Relaxed surfaces of Al3AsTe3 (Cm)

Miller indices refer to the conventional cell with roughly a = 13.9 Å, b = 4.2 Å, c = 7.3 Å, beta = 99.5°. A slab's termination, or an adsorbate's site, needn't be the most stable one. Unless it was free, the lattice is the bulk crystal's, which may come from another functional.

A (010) slab with H2O added as an adsorbate (12 Al, 4 As, 2 H, 1 O and 12 Te atoms), relaxed in r2SCAN with the first 14 atoms held:
31
Lattice="7.2592 0 0 2.1254 13.6218 0 0 0 20.4476" pbc="T T F"
Te 7.493 2.282 5.003
As 2.02 5.94 5.8
Te 4.52 9.397 5.776
Te 6.818 12.847 5.793
Al 1.966 3.596 6.299
Al 6.942 0.231 6.417
Al 4.099 6.996 6.395
Te 3.673 2.56 7.943
Te 5.844 5.755 7.943
Al 1.116 6.773 7.943
Te 8.086 9.307 7.943
Al 3.222 10.131 7.943
As 3.255 12.631 7.943
Al 5.552 13.559 7.943
Te 7.099 2.475 9.818
Te 4.769 9.404 9.91
As 2.231 5.877 9.998
Al 2.234 3.348 10.148
Al 4.546 6.767 10.059
Te 6.911 12.617 10.093
Al 2.249 13.537 10.074
Al 8.1 7.219 11.481
Al 3.097 0.299 11.63
Al 3.556 10.382 12.008
As 3.212 12.774 12.22
Te 3.537 2.694 12.288
Te 5.822 6.305 12.276
Te 1.448 9.188 12.958
H 5.839 10.102 13.107
H 5.049 8.776 13.189
O 4.933 9.759 13.227

A (010) slab (12 Al, 4 As and 12 Te atoms), relaxed in r2SCAN with the first 14 atoms held:
28
Lattice="7.2592 0 0 2.1254 13.6218 0 0 0 20.4476" pbc="T T F"
Te 7.493 2.282 5.003
As 2.02 5.94 5.8
Te 4.52 9.397 5.776
Te 6.818 12.847 5.793
Al 1.966 3.596 6.299
Al 6.942 0.231 6.417
Al 4.099 6.996 6.395
Te 3.673 2.56 7.943
Te 5.844 5.755 7.943
Al 1.116 6.773 7.943
Te 8.086 9.307 7.943
Al 3.222 10.131 7.943
As 3.255 12.631 7.943
Al 5.552 13.559 7.943
Te 7.053 2.496 9.73
As 2.236 5.847 9.992
Te 4.752 9.373 10.019
Al 2.162 13.572 10.014
Al 2.203 3.324 10.122
Al 4.563 6.697 10.11
Te 6.862 12.567 10.057
Al 3.002 0.192 11.589
Al 8.066 7.041 11.556
Al 3.035 10.414 11.644
Te 5.842 5.994 12.23
As 3.044 12.765 12.169
Te 3.423 2.579 12.286
Te 8.588 9.095 12.974
